Relaxed structures from a DFT study of SiI3OC(CH3)(CHC(CH3)(O)) adsorbed on Si-terminated IrSi(011) (axes b < a < c)

They can include metastable forms and reference structures, such as a clean host or a free molecule. Learned potentials proposed many of the starting structures, and made any amorphous part.

A slab (C5H7I3Ir48O2Si49), relaxed in rev-vdW-DF2 with the first 48 atoms held:
114
Lattice="13.176 0 0 -5.5698 11.9409 0 0 0 27.5" pbc="T T F"
Si 6.923 2.416 6
Si -0.296 2.818 6
Si 2.237 5.401 6
Si 8.194 5.803 6
Si -2.449 8.386 6
Si 3.507 8.788 6
Si 6.04 11.371 6
Si -1.179 11.774 6
Ir 0.398 0.6 6.788
Ir 4.62 2.107 6.788
Ir 8.888 3.585 6.788
Ir -0.066 5.092 6.788
Ir 4.201 6.571 6.788
Ir 8.423 8.078 6.788
Ir -0.485 9.556 6.788
Ir 3.737 11.063 6.788
Ir 6.696 0.194 7.05
Ir 10.963 1.672 7.05
Ir 2.009 3.179 7.05
Ir 6.277 4.657 7.05
Ir -2.677 6.164 7.05
Ir 1.59 7.643 7.05
Ir 5.812 9.15 7.05
Ir -3.096 10.628 7.05
Si 2.703 0.961 7.837
Si 8.66 1.364 7.837
Si 11.193 3.947 7.837
Si 3.973 4.349 7.837
Si 6.506 6.932 7.837
Si -0.713 7.334 7.837
Si 1.82 9.917 7.837
Si 7.777 10.319 7.837
Si 12.434 0.724 8.916
Si 5.215 1.126 8.916
Si 7.747 3.709 8.916
Si 0.528 4.111 8.916
Si 3.061 6.694 8.916
Si 9.018 7.096 8.916
Si -1.625 9.68 8.916
Si 4.331 10.082 8.916
Ir 10.131 0.415 9.704
Ir 1.222 1.894 9.704
Ir 5.444 3.401 9.704
Ir 9.712 4.879 9.704
Ir 0.758 6.386 9.704
Ir 5.025 7.864 9.704
Ir -3.929 9.371 9.704
Ir 0.339 10.849 9.704
Ir 7.521 1.503 9.895
Ir -1.38 2.975 9.903
Ir 2.837 4.493 9.915
Ir 7.117 5.963 9.91
Ir -1.86 7.451 9.902
Ir 2.431 8.945 9.89
Ir 6.637 10.458 9.909
Ir -2.252 11.938 9.9
Si 3.516 2.276 10.731
Si 9.505 2.649 10.737
Si 4.826 5.634 10.732
Si 7.313 8.24 10.739
Si 0.127 8.621 10.71
Si 2.624 11.225 10.732
Si -4.559 11.615 10.711
Si -1.149 5.226 10.819
Si 0.083 2.175 11.86
Si 6.149 2.5 11.875
Si 8.622 5.125 11.895
Si 1.396 5.502 11.925
Si 3.907 8.105 11.869
Si -3.242 8.43 11.866
Si -0.731 11.071 11.916
Si 5.245 11.457 11.885
Ir 6.867 0.291 12.548
Ir 1.589 7.837 12.505
Ir -3.087 10.792 12.511
Ir 10.971 1.852 12.577
Ir 2.165 3.267 12.574
Ir 6.3 4.838 12.589
Ir -2.49 6.249 12.595
Ir 5.961 9.238 12.58
Ir -1.018 8.834 12.719
Ir 4.207 1.332 12.788
Ir 8.379 2.884 12.789
Ir 3.673 5.86 12.777
Ir 8.003 7.31 12.802
Ir 3.305 10.279 12.78
Ir 7.486 11.84 12.77
Ir -0.464 4.354 12.976
Si 1.873 1.031 13.349
Si 9.087 0.627 13.427
Si 4.426 3.623 13.402
Si 5.654 7.023 13.403
Si 8.218 9.603 13.389
Si 10.348 4.048 13.478
Si 1.016 9.973 13.566
Si -0.275 6.707 13.683
O 0.759 10.047 15.243
H -1.332 11.67 15.226
I 0.504 3.364 15.468
C -0.254 7.141 15.609
C -0.521 9.731 15.642
H 1.786 7.858 15.709
C -0.991 8.457 15.707
H -2.042 8.345 15.985
C -1.321 10.925 16.042
H 1.599 6.159 16.181
C 1.132 7.153 16.238
I 9.723 3.923 16.319
O -1.131 6.23 16.346
H -2.353 10.659 16.303
Si -1.113 4.706 16.865
H -0.836 11.405 16.908
H 1.062 7.465 17.294
I -0.716 4.538 19.292

A slab (C5H7I3Ir48O2Si49), relaxed in rev-vdW-DF2 with the first 48 atoms held:
114
Lattice="13.176 0 0 -5.5698 11.9409 0 0 0 27.5" pbc="T T F"
Si 6.923 2.416 6
Si -0.296 2.818 6
Si 2.237 5.401 6
Si 8.194 5.803 6
Si -2.449 8.386 6
Si 3.507 8.788 6
Si 6.04 11.371 6
Si -1.179 11.774 6
Ir 0.398 0.6 6.788
Ir 4.62 2.107 6.788
Ir 8.888 3.585 6.788
Ir -0.066 5.092 6.788
Ir 4.201 6.571 6.788
Ir 8.423 8.078 6.788
Ir -0.485 9.556 6.788
Ir 3.737 11.063 6.788
Ir 6.696 0.194 7.05
Ir 10.963 1.672 7.05
Ir 2.009 3.179 7.05
Ir 6.277 4.657 7.05
Ir -2.677 6.164 7.05
Ir 1.59 7.643 7.05
Ir 5.812 9.15 7.05
Ir -3.096 10.628 7.05
Si 2.703 0.961 7.837
Si 8.66 1.364 7.837
Si 11.193 3.947 7.837
Si 3.973 4.349 7.837
Si 6.506 6.932 7.837
Si -0.713 7.334 7.837
Si 1.82 9.917 7.837
Si 7.777 10.319 7.837
Si 12.434 0.724 8.916
Si 5.215 1.126 8.916
Si 7.747 3.709 8.916
Si 0.528 4.111 8.916
Si 3.061 6.694 8.916
Si 9.018 7.096 8.916
Si -1.625 9.68 8.916
Si 4.331 10.082 8.916
Ir 10.131 0.415 9.704
Ir 1.222 1.894 9.704
Ir 5.444 3.401 9.704
Ir 9.712 4.879 9.704
Ir 0.758 6.386 9.704
Ir 5.025 7.864 9.704
Ir -3.929 9.371 9.704
Ir 0.339 10.849 9.704
Ir 7.524 1.51 9.908
Ir -1.373 2.976 9.906
Ir 2.833 4.495 9.879
Ir 7.112 5.959 9.908
Ir -1.848 7.477 9.911
Ir 2.429 8.946 9.913
Ir 6.64 10.459 9.909
Ir -2.266 11.913 9.888
Si 3.516 2.27 10.685
Si 9.502 2.655 10.738
Si -1.175 5.258 10.734
Si 7.306 8.245 10.747
Si 0.138 8.617 10.746
Si 2.631 11.23 10.74
Si 4.829 5.621 10.752
Si -4.562 11.61 10.754
Si 0.149 2.119 11.93
Si 6.111 2.537 11.927
Si 8.584 5.136 11.887
Si 1.455 5.502 11.867
Si 3.925 8.12 11.893
Si -3.236 8.481 11.893
Si -0.771 11.085 11.868
Si 5.275 11.451 11.887
Ir 2.188 3.279 12.451
Ir -3.082 10.831 12.549
Ir 6.845 0.298 12.568
Ir 10.99 1.86 12.566
Ir 6.279 4.837 12.617
Ir -2.521 6.261 12.585
Ir 1.616 7.831 12.603
Ir 5.974 9.241 12.611
Ir 4.185 1.333 12.699
Ir 8.375 2.888 12.805
Ir -0.475 4.33 12.787
Ir 3.679 5.855 12.784
Ir 8.009 7.327 12.795
Ir -0.996 8.859 12.809
Ir 3.318 10.314 12.807
Ir 7.506 11.854 12.814
Si 9.105 0.657 13.398
Si 10.361 4.046 13.401
Si -0.269 6.616 13.407
Si 5.662 7.016 13.431
Si 0.984 10.028 13.411
Si 8.231 9.617 13.451
Si 1.925 1.079 13.608
Si 4.348 3.603 13.608
O 4.178 3.469 15.296
H 2.735 5.76 15.35
C 2.031 1.272 15.57
H 4.164 1.039 15.749
C 2.919 3.682 15.829
H -2.287 11.433 15.752
C 1.977 2.72 15.95
C 3.253 0.534 16.105
O 0.782 0.679 16.061
C 2.69 5.1 16.241
I 8.749 9.178 16.307
H 1.014 3.041 16.353
I 5.41 11.338 16.462
H 1.715 5.235 16.726
H 3.49 5.434 16.921
Si 7.802 11.431 16.963
H 3.26 0.558 17.207
I -4.926 11.687 19.364

A slab (C5H7I3Ir48O2Si49), relaxed in rev-vdW-DF2 with the first 48 atoms held:
114
Lattice="13.176 0 0 -5.5698 11.9409 0 0 0 27.5" pbc="T T F"
Si 6.923 2.416 6
Si -0.296 2.818 6
Si 2.237 5.401 6
Si 8.194 5.803 6
Si -2.449 8.386 6
Si 3.507 8.788 6
Si 6.04 11.371 6
Si -1.179 11.774 6
Ir 0.398 0.6 6.788
Ir 4.62 2.107 6.788
Ir 8.888 3.585 6.788
Ir -0.066 5.092 6.788
Ir 4.201 6.571 6.788
Ir 8.423 8.078 6.788
Ir -0.485 9.556 6.788
Ir 3.737 11.063 6.788
Ir 6.696 0.194 7.05
Ir 10.963 1.672 7.05
Ir 2.009 3.179 7.05
Ir 6.277 4.657 7.05
Ir -2.677 6.164 7.05
Ir 1.59 7.643 7.05
Ir 5.812 9.15 7.05
Ir -3.096 10.628 7.05
Si 2.703 0.961 7.837
Si 8.66 1.364 7.837
Si 11.193 3.947 7.837
Si 3.973 4.349 7.837
Si 6.506 6.932 7.837
Si -0.713 7.334 7.837
Si 1.82 9.917 7.837
Si 7.777 10.319 7.837
Si 12.434 0.724 8.916
Si 5.215 1.126 8.916
Si 7.747 3.709 8.916
Si 0.528 4.111 8.916
Si 3.061 6.694 8.916
Si 9.018 7.096 8.916
Si -1.625 9.68 8.916
Si 4.331 10.082 8.916
Ir 10.131 0.415 9.704
Ir 1.222 1.894 9.704
Ir 5.444 3.401 9.704
Ir 9.712 4.879 9.704
Ir 0.758 6.386 9.704
Ir 5.025 7.864 9.704
Ir -3.929 9.371 9.704
Ir 0.339 10.849 9.704
Ir 7.521 1.512 9.882
Ir -1.375 2.979 9.903
Ir 2.837 4.491 9.91
Ir 7.114 5.961 9.911
Ir -1.847 7.471 9.916
Ir 2.42 8.926 9.897
Ir 6.638 10.464 9.903
Ir -2.259 11.933 9.909
Si 3.507 2.274 10.738
Si 9.511 2.644 10.731
Si 4.823 5.63 10.746
Si 7.326 8.241 10.737
Si 2.629 11.229 10.681
Si -4.56 11.612 10.735
Si -1.174 5.254 10.771
Si 0.118 8.63 10.765
Si 0.107 2.167 11.881
Si 6.13 2.51 11.867
Si 8.61 5.142 11.885
Si 1.451 5.494 11.894
Si 3.907 8.087 11.868
Si -3.206 8.469 11.89
Si -0.756 11.083 11.92
Si 5.213 11.49 11.926
Ir 6.863 0.284 12.459
Ir 5.963 9.248 12.539
Ir 10.972 1.868 12.556
Ir 2.17 3.282 12.598
Ir 6.305 4.843 12.599
Ir -2.515 6.262 12.625
Ir 1.593 7.836 12.568
Ir -3.083 10.819 12.574
Ir 3.296 10.272 12.678
Ir 4.205 1.348 12.795
Ir 8.36 2.865 12.765
Ir -0.48 4.343 12.849
Ir 3.696 5.873 12.812
Ir 8.008 7.33 12.812
Ir -0.972 8.893 12.838
Ir 7.478 11.852 12.792
Si 1.864 1.063 13.405
Si 4.423 3.631 13.416
Si 10.331 4.027 13.414
Si -0.265 6.642 13.44
Si 5.677 7.042 13.41
Si 8.217 9.614 13.391
Si 9.016 0.624 13.575
Si 1.034 10.052 13.621
O 1.216 10.248 15.298
C 9.009 0.45 15.528
H 2.547 7.894 15.466
H 6.896 0.81 15.794
H 7.896 2.292 15.81
C 2.479 10.006 15.821
O 10.252 1.114 15.906
C 3.456 10.942 15.914
C 7.851 1.239 16.129
I -0.332 3.076 16.261
C 2.659 8.603 16.306
H 4.404 10.574 16.313
I 7.379 11.038 16.657
H 3.645 8.457 16.767
Si 11.503 1.102 16.915
H 1.876 8.359 17.042
H 7.894 1.191 17.229
I 10.817 1.24 19.274
